Relaxed surfaces of CrNa2Ge8Te11 (P1)

Miller indices refer to the conventional cell with roughly a = 7.3 Å, b = 9.5 Å, c = 9.4 Å, alpha = 106.5°, beta = 83.4°, gamma = 75.4°. A slab's termination, or an adsorbate's site, needn't be the most stable one. Unless it was free, the lattice is the bulk crystal's, which may come from another functional.

A (130) slab (4 Cr, 32 Ge, 8 Na and 44 Te atoms, net moment 10.9 μB), relaxed in r2SCAN with the first 22 atoms held:
88
Lattice="9.5499 0 0 3.925 20.9549 0 0 0 26.815" pbc="T T F"
Te 8.532 6.655 13.355
Te 1 2.618 13.517
Ge 5.932 7.762 13.46
Te 2.871 8.67 13.51
Te 6.726 10.46 13.499
Te 8.64 16.163 13.538
Te 12.576 18.328 13.548
Te 6.625 19.966 13.499
Ge 4.038 11.498 13.636
Na 11.665 15.342 13.588
Ge 9.903 19.162 13.637
Cr 3.974 20.917 13.556
Te 6.905 0.86 13.687
Ge 7.625 4.019 13.658
Te 4.871 4.692 13.66
Na 1.932 5.698 13.665
Ge 7.779 13.436 13.743
Ge 6.023 17.147 13.703
Ge 3.821 2.077 13.772
Ge 9.802 9.71 13.753
Te 10.61 12.354 13.756
Te 4.973 14.217 13.786
Te 7.104 0.982 7.31
Na 5.838 7.828 7.31
Te 10.281 12.542 7.293
Te 2.914 8.855 7.412
Te 6.639 10.976 7.387
Na 9.464 19.183 7.44
Te 1.145 3.032 7.51
Te 4.921 4.616 7.497
Te 5.15 14.579 7.537
Te 8.743 16.035 7.49
Te 12.585 18.219 7.53
Ge 7.629 3.698 7.676
Ge 1.824 5.741 7.733
Te 8.79 6.784 7.659
Ge 9.803 9.481 7.722
Ge 3.794 11.41 7.687
Ge 11.325 15.043 7.669
Ge 3.759 2.14 7.773
Cr 7.718 13.498 7.759
Ge 5.682 17.258 7.767
Ge 13.443 20.87 7.798
Ge 6.647 10.765 10.172
Ge 1.135 2.791 10.345
Ge 5.062 4.938 10.284
Ge 4.869 14.35 10.325
Ge 8.61 16.399 10.296
Ge 12.289 18.026 10.287
Na 6.735 1.044 10.435
Te 7.775 4.074 10.426
Cr 8.667 6.725 10.387
Te 3.952 11.572 10.431
Na 10.513 12.354 10.439
Te 11.604 15.32 10.38
Te 3.822 1.993 10.515
Te 1.845 5.882 10.463
Te 6.007 7.587 10.461
Te 9.613 9.332 10.484
Te 7.643 13.366 10.467
Te 5.892 17.226 10.493
Te 9.683 18.991 10.525
Te 0.144 0.103 10.614
Ge 2.785 8.587 10.632
Ge 6.736 20.046 10.752
Ge 8.501 6.844 16.187
Ge 6.864 10.477 16.222
Ge 0.97 3.013 16.291
Ge 8.61 16.351 16.286
Ge 12.456 18.313 16.318
Te 3.948 20.842 16.282
Ge 6.766 1.158 16.387
Te 7.81 3.782 16.442
Ge 4.636 4.802 16.393
Te 5.901 7.567 16.432
Te 4.001 1.934 16.517
Te 9.51 9.461 16.504
Te 3.983 11.581 16.454
Ge 10.877 12.385 16.471
Te 7.544 13.277 16.513
Cr 4.951 14.224 16.476
Te 5.905 16.901 16.495
Te 9.719 18.924 16.522
Te 1.991 5.524 16.748
Na 2.961 8.553 16.72
Te 11.78 15.047 16.882
Na 6.822 19.968 16.918
Te 3.921 14.569 18.95

A (130) slab (4 Cr, 32 Ge, 8 Na and 44 Te atoms, net moment 9.7 μB), relaxed in r2SCAN with the first 44 atoms held:
88
Lattice="9.5499 0 0 3.925 20.9549 0 0 0 24.3259" pbc="T T F"
Te 6.528 20.006 10.435
Ge 9.553 0.158 10.54
Te 6.491 1.066 10.589
Te 0.797 2.856 10.579
Te 2.711 8.559 10.617
Te 6.647 10.724 10.628
Te 10.246 12.362 10.579
Cr 7.595 13.313 10.636
Te 8.546 15.968 10.597
Ge 7.659 3.894 10.716
Na 5.736 7.738 10.668
Ge 3.974 11.558 10.717
Ge 5.621 17.369 10.738
Te 12.416 18.043 10.74
Na 9.478 19.049 10.745
Ge 3.872 2.106 10.833
Te 4.681 4.75 10.836
Ge 1.85 5.832 10.823
Ge 9.644 9.543 10.783
Te 4.901 14.211 10.767
Te 8.594 6.613 10.866
Ge 11.367 15.428 10.852
Te 7.53 13.331 13.46
Te 3.713 1.883 13.642
Te 1.698 5.687 13.604
Te 9.548 9.293 13.622
Ge 4.93 14.437 13.565
Te 11.418 15.346 13.614
Te 5.724 17.136 13.604
Na 6.738 1.062 13.692
Te 7.649 4.049 13.653
Ge 4.976 4.882 13.742
Cr 8.597 6.637 13.66
Ge 12.586 18.173 13.741
Ge 1.096 2.868 13.808
Te 5.903 7.536 13.792
Ge 6.623 10.694 13.763
Te 3.869 11.367 13.765
Na 10.48 12.373 13.77
Ge 6.777 20.111 13.848
Ge 2.819 8.753 13.876
Ge 8.799 16.385 13.858
Te 9.608 19.029 13.861
Te 3.971 20.893 13.891
Na 4.776 14.469 7.436
Te 5.548 7.953 7.501
Te 9.172 18.893 7.485
Na 4.55 4.833 7.608
Te 1.553 5.737 7.616
Te 11.319 15.212 7.577
Te 3.698 1.593 7.673
Te 9.358 9.452 7.746
Te 5.65 17.452 7.71
Ge 0.678 3.139 7.843
Te 7.466 3.724 7.801
Cr 6.681 19.954 7.823
Te 4.005 20.839 7.765
Ge 6.415 1.105 7.896
Ge 2.982 8.83 7.876
Ge 6.798 10.405 7.903
Te 3.64 11.523 7.892
Ge 10.529 12.559 7.888
Te 7.6 13.392 7.908
Ge 8.805 16.125 7.893
Ge 8.653 6.832 8.015
Ge 12.577 18.21 7.974
Ge 7.573 13.549 16.34
Ge 7.536 3.997 16.445
Te 8.502 6.628 16.42
Ge 9.854 9.747 16.443
Ge 5.897 17.215 16.367
Ge 3.894 2.058 16.456
Ge 5.894 7.842 16.495
Ge 3.927 11.553 16.494
Cr 3.952 20.925 16.52
Te 2.889 8.594 16.631
Te 6.77 10.45 16.57
Te 8.5 16.155 16.617
Ge 9.914 19.322 16.583
Te 6.566 19.93 16.606
Te 1.076 2.553 16.657
Te 4.951 14.169 16.728
Te 12.534 18.371 16.683
Te 4.836 4.575 16.754
Na 1.892 5.651 16.849
Na 11.584 15.334 16.809
Te 6.982 0.875 16.86
Te 10.725 12.255 16.883

A (1-13) slab (4 Cr, 32 Ge, 8 Na and 44 Te atoms, net moment 9.1 μB), relaxed in r2SCAN with the first 44 atoms held:
88
Lattice="13.4924 0 0 3.9597 14.8879 0 0 0 24.2286" pbc="T T F"
Te 1.204 2.903 10.424
Te 10.674 1.49 10.538
Te 9.137 5.634 10.48
Ge 10.64 8.002 10.46
Te 6.475 13.576 10.496
Ge 3.968 14.742 10.493
Te 6.82 0.016 10.606
Na 4.033 1.415 10.558
Ge 12.123 3.964 10.593
Cr 6.604 6.878 10.62
Te 13.298 6.903 10.558
Te 7.813 9.354 10.554
Te 16.121 12.266 10.65
Ge 8.04 2.495 10.69
Te 5.324 4.364 10.669
Te 4.108 8.133 10.698
Ge 14.507 9.44 10.674
Ge 5.244 10.78 10.69
Na 9.23 12.135 10.65
Ge 2.66 5.378 10.753
Te 12.097 10.876 10.791
Ge 13.294 13.42 10.768
Te 6.64 6.914 13.437
Te 7.951 2.699 13.51
Ge 5.444 3.865 13.506
Te 14.572 9.645 13.493
Ge 16.076 12.013 13.474
Te 12.256 4.026 13.62
Na 9.469 5.425 13.572
Te 2.617 5.501 13.551
Ge 4.066 7.974 13.607
Te 5.241 10.914 13.572
Cr 12.039 10.888 13.634
Te 13.249 13.365 13.568
Na 10.706 1.258 13.664
Te 4.105 1.389 13.663
Ge 13.476 6.506 13.704
Te 10.76 8.375 13.682
Te 9.544 12.144 13.711
Ge 6.45 13.451 13.687
Ge 10.68 14.79 13.704
Te 0.081 -0.001 13.805
Ge 1.278 2.543 13.782
Ge 8.096 9.389 13.767
Te 2.274 5.3 7.416
Na 16.099 12.171 7.416
Te 3.623 1.699 7.452
Na 3.772 8.089 7.526
Te 14.431 9.401 7.497
Te 9.3 12.306 7.499
Te 13.368 0.357 7.736
Te 7.745 2.873 7.661
Te 12.166 4.075 7.719
Te 10.701 8.214 7.676
Te 5.421 10.868 7.702
Ge 10.684 1.241 7.841
Cr 1.15 2.89 7.79
Ge 8.996 5.35 7.765
Ge 7.921 9.394 7.845
Ge 6.746 13.329 7.769
Te 13.293 13.634 7.784
Ge 10.722 14.658 7.847
Ge 5.177 3.857 7.899
Ge 13.442 6.673 7.865
Te 6.647 6.874 7.853
Ge 12.049 10.586 7.894
Ge 7.9 2.621 16.307
Ge 11.924 3.835 16.342
Ge 6.701 6.571 16.27
Ge 13.573 13.419 16.329
Ge 3.997 1.147 16.374
Ge 10.864 7.812 16.419
Ge 5.414 10.567 16.356
Te 12.079 10.963 16.386
Ge 9.45 12.028 16.428
Cr 13.437 0.019 16.45
Te 6.683 0.122 16.541
Te 5.546 4.114 16.491
Te 13.378 6.69 16.48
Te 8.034 9.577 16.532
Te 6.449 13.699 16.534
Te 1.164 2.472 16.557
Te 4.307 8.037 16.636
Te 9.583 5.387 16.71
Na 14.94 9.458 16.664
Te 16.125 12.465 16.651
Te 11.004 1.248 16.821
Na 2.654 5.267 16.792

A (20-1) slab (4 Cr, 32 Ge, 8 Na and 44 Te atoms, net moment 11 μB), relaxed in r2SCAN with the first 22 atoms held:
88
Lattice="9.4907 0 0 3.3075 21.139 0 0 0 26.7561" pbc="T T F"
Ge 7.644 3.695 12.988
Ge 5.634 7.789 13.04
Te 2.633 8.694 12.985
Ge 3.537 11.344 13.04
Ge 8.913 19.177 13.04
Te 6.587 1.076 13.145
Ge 3.967 1.956 13.067
Ge 9.297 9.498 13.112
Ge 11.192 15.322 13.109
Na 3.302 21.082 13.09
Ge 1.838 5.573 13.16
Te 8.323 6.786 13.247
Te 10.318 12.423 13.241
Na 7.376 13.459 13.246
Cr 5.267 17.278 13.248
Te 6.223 19.955 13.247
Te 0.862 2.95 13.266
Te 6.462 10.491 13.272
Te 4.388 14.602 13.311
Te 7.987 16.515 13.268
Te 12.084 18.092 13.255
Te 4.555 4.754 13.445
Te 1.904 8.704 7.765
Te 9.586 9.352 9.682
Te 9.459 0.025 10.018
Na 10.125 12.435 10.024
Te 7.198 13.657 10.104
Te 7.628 3.866 10.241
Na 4.723 4.774 10.181
Te 3.689 1.819 10.345
Te 5.377 7.843 10.257
Cr 2.733 8.589 10.315
Te 3.648 11.268 10.273
Te 10.922 15.446 10.316
Te 9.041 19.309 10.261
Ge 6.837 0.768 10.418
Te 1.826 5.893 10.389
Ge 0.923 2.578 10.511
Ge 8.643 6.477 10.528
Ge 6.278 10.531 10.509
Ge 4.633 14.514 10.546
Ge 8.26 16.165 10.548
Te 5.222 17.251 10.485
Ge 12.042 18.076 10.543
Ge 6.338 20.211 10.514
Te 9.247 9.629 15.974
Ge 10.327 12.352 16.124
Te 5.306 17.305 16.132
Na 6.669 0.848 16.338
Te 7.357 3.922 16.289
Cr 4.666 4.751 16.332
Te 5.64 7.443 16.325
Na 2.698 8.552 16.279
Te 3.763 2.076 16.388
Te 1.977 5.569 16.353
Ge 8.335 6.6 16.442
Ge 6.624 10.508 16.41
Te 3.541 11.554 16.358
Te 7.279 13.361 16.408
Te 11.076 15.342 16.362
Te 3.406 21.065 16.358
Ge 8.396 16.219 16.497
Ge 12.133 18.094 16.521
Te 9.017 19.03 16.529
Ge 1.032 2.728 16.554
Ge 6.255 19.922 16.557
Ge 4.591 14.195 16.653
Ge 7.44 4.003 19.03
Ge 1.764 5.668 19.046
Cr 7.355 13.303 19.048
Ge 3.624 1.902 19.138
Te 4.793 4.835 19.118
Ge 5.371 7.572 19.074
Ge 3.687 11.269 19.097
Ge 11.01 15.027 19.122
Ge 3.449 20.952 19.056
Te 6.474 10.713 19.217
Ge 9.278 18.745 19.201
Te 8.583 6.491 19.274
Na 9.413 9.489 19.263
Te 9.949 12.516 19.283
Te 11.987 18.201 19.29
Te 6.08 20.207 19.317
Te 1.086 2.831 19.388
Te 4.757 14.146 19.4
Te 8.375 16.044 19.362
Na 5.426 17.14 19.371
Te 2.867 8.488 19.465

A (100) slab (2 Cr, 16 Ge, 4 Na and 22 Te atoms, net moment 4.8 μB), relaxed in r2SCAN with the first 16 atoms held:
44
Lattice="9.4907 0 0 2.6351 9.1791 0 0 0 28.193" pbc="T T F"
Te 11.244 6.623 11.851
Na 4.741 5.522 12.165
Te 7.683 4.542 12.501
Ge 10.393 3.457 12.665
Te 3.827 2.727 13.165
Ge 6.662 1.737 13.34
Te 9.488 0.936 13.485
Ge 2.999 0.099 13.834
Te 8.323 8.399 14.359
Ge 11.329 7.225 14.676
Ge 7.644 5.394 15.131
Te 4.555 6.545 15.214
Te 10.352 4.783 15.638
Ge 3.967 3.779 15.777
Te 6.587 2.973 16.14
Na 9.485 1.885 16.46
Te 3.904 0.807 7.54
Ge 9.115 8.973 8.03
Te 2.849 8.223 8.299
Ge 5.681 7.682 8.611
Te 8.311 6.468 8.721
Te 4.408 4.547 9.068
Ge 2.007 5.789 9.157
Na 7.428 3.575 9.371
Ge 3.667 2.072 10.031
Te 0.926 2.488 10.031
Te 6.899 0.762 10.55
Cr 2.7 9.149 10.879
Te 5.347 8.34 11.241
Ge 8.485 7.185 11.546
Te 2.909 0.844 16.978
Ge 5.602 0.119 17.206
Te 11.419 8.186 17.579
Cr 4.64 7.433 17.844
Te 7.312 6.737 18.04
Ge 10.614 5.62 18.299
Te 3.739 4.925 18.629
Na 6.713 3.879 19.205
Ge 2.668 1.695 19.611
Te 9.531 2.492 19.639
Te 5.878 0.969 20.049
Ge 8.463 0.085 20.136
Te 4.832 8.302 20.465
Ge 7.483 7.688 20.625

A (010) slab (2 Cr, 16 Ge, 4 Na and 22 Te atoms, net moment 4.7 μB), relaxed in r2SCAN with the first 22 atoms held:
44
Lattice="7.397 0 0 1.2937 9.4619 0 0 0 31.6836" pbc="T T F"
Ge 4.851 8.044 12.095
Te 3.871 5.398 12.375
Na 2.568 2.61 12.794
Te 2.471 9.285 12.907
Ge 1.162 6.84 13.459
Te 7.345 3.916 13.879
Ge 6.152 1.436 14.53
Te 6.248 7.957 14.609
Ge 5.004 5.415 15.161
Te 3.877 2.563 15.625
Ge 3.805 9.354 16.059
Te 2.737 6.668 16.421
Na 1.254 3.986 16.704
Te 7.48 1.093 16.997
Ge 7.599 8.074 17.554
Te 6.063 5.259 17.901
Ge 4.986 2.709 18.326
Te 5.053 9.03 18.533
Cr 3.859 6.517 18.976
Te 2.737 3.952 19.466
Ge 1.255 1.042 20.046
Te 1.575 7.789 20.037
Ge 7.302 2.772 7.523
Te 6.284 0.245 7.869
Na 6.05 6.974 8.027
Te 5.018 4.071 8.286
Ge 4.016 1.555 8.973
Te 3.57 8.295 9.309
Ge 2.677 5.782 9.921
Te 1.146 2.569 9.956
Cr 0.04 0.04 10.365
Te 7.632 6.894 10.796
Ge 6.239 3.976 11.259
Te 5.173 1.296 11.452
Ge 7.317 5.022 20.816
Te 6.366 2.35 21.07
Te 4.992 6.296 21.51
Na 6.316 9.026 21.556
Ge 3.469 3.818 22.103
Te 2.44 1.036 22.551
Ge 2.245 7.606 22.803
Te 1.285 5.076 23.248
Ge 7.461 1.829 23.644
Te 7.793 8.842 24.231
